Relaxed point defects in BaSrAl6 (Pmm2)

Each is one defect in a periodic cell, named by the atoms that it adds and removes. Nearby atoms may have rearranged, and its site needn't be the most stable one. Unless it was free, the lattice is the bulk crystal's, which may come from another functional.

One interstitial H atom (Al12Ba2HSr2), relaxed in r2SCAN with the lattice free:
17
Lattice="4.5759 0 0 0 4.5546 0.0046 0 0.0194 19.2184" pbc="T T T"
Al 2.267 4.541 0.008
Al 2.267 2.264 1.487
Ba 4.555 4.534 2.835
Al 2.267 2.24 4.169
Al 4.555 2.291 5.658
Al 2.267 4.519 5.658
Al 4.555 0.028 7.137
Ba 2.267 2.25 8.498
H 4.555 2.721 9.879
Al 4.555 4.432 9.884
Al 2.267 0.059 11.242
Sr 4.555 2.274 12.466
Al 2.267 0.018 13.844
Al 4.555 4.565 15.102
Sr 2.267 2.282 16.514
Al 4.555 4.55 17.733
Al 4.555 2.273 19.218
